Tetragonal CaGaInS4 from first principles

CaGaInS4 was modelled from SrGaAlSe4 (P4/nbm; itself a constructed crystal) by replacing Se by S, then replacing Al by In, then replacing Sr by Ca.

How was it computed?
r2SCAN: meta-GGA DFT (our DFT code), gave the structure
HSE06: hybrid DFT (our DFT code), at the r2SCAN geometry
PBEsol: plane-wave DFT (our DFT code), relaxed for itself

Computing times, on virtual CPUs of a shared AMD EPYC server
Method | k-points | One run
r2SCAN (our DFT code) | 4×4×4 | 53 s on 1 CPU
PBEsol (our DFT code) | 4×4×4 | 40 s on 1 CPU
r2SCAN+rVV10 (our DFT code) | 4×4×4 | 35 s on 6 CPUs
LMBJ (VASP) | 4×4×4 | not given
M06-2X (VASP) | 2×2×3 | not given
HSE06 (our DFT code) | 2×2×3 | 80 s on 1 CPU
HSE06+BSE (VASP) | 4×4×5 | not given
One run is the wall time to compute the 14-atom cell from scratch, at fixed geometry with those k-points, plus any analysis of its bands, orbitals and charges, which differs between methods. The time of a method with +BSE in its name includes its semilocal bands and screening, but not the run whose gap it borrows.

The formation energy's elemental references include the S8 molecule.

Where are the atoms?
The crystal is tetragonal (P4/nbm). Its primitive cell in extended XYZ format, in Å:
14
Lattice="7.2578 0 0 0 7.2578 0 0 0 6.1879" pbc="T T T"
In 3.629 0 0
In 0 3.629 0
Ga 3.629 0 3.094
Ga 0 3.629 3.094
S 5.973 4.913 1.621
S 4.913 5.973 4.567
S 2.344 5.973 1.621
S 1.284 4.913 4.567
S 1.284 2.344 1.621
S 2.344 1.284 4.567
S 4.913 1.284 1.621
S 5.973 2.344 4.567
Ca 0 0 0
Ca 3.629 3.629 0

What does the calculation predict?
Property | r2SCAN | HSE06 | PBEsol
Band gap (eV) | 2.50 | 3.13 | 1.90
Formation energy (eV/atom) | −1.194 | n/a | −1.021
Volume per atom (Å³) | 23.28 | n/a | 22.31
Mean static permittivity | 15.8 | n/a | 15.9

In r2SCAN the gap is indirect; the valence edge is mainly S p; the conduction edge is mainly Ga s and S p. M06-2X typically makes a semiconductor's gap 2.3 eV too wide. The hybrid M06-2X in the program VASP disagrees on the band gap, giving 5.98 eV. Excitons were added by the Bethe-Salpeter equation (HSE06+BSE, in VASP), on r2SCAN bands moved rigidly to the gap of HSE06. The equation's k-mesh and limited bands can put its refractive index 5% off, or 10% near the absorption edge. HSE06's gap is often 1 to 3 eV too narrow in a wide-gap crystal, and about 1 eV in a thin film, which puts the excitons too low by as much, and an index up to 15% too high. In HSE06+BSE, the mean refractive index at 589 nm is 2.58.

What is known of its stability?
At 0 K, r2SCAN finds no imaginary vibration at the zone centre, though the machine-learned potential SevenNet-0 finds it unstable, with imaginary vibration at the zone centre (down to 30i cm⁻¹).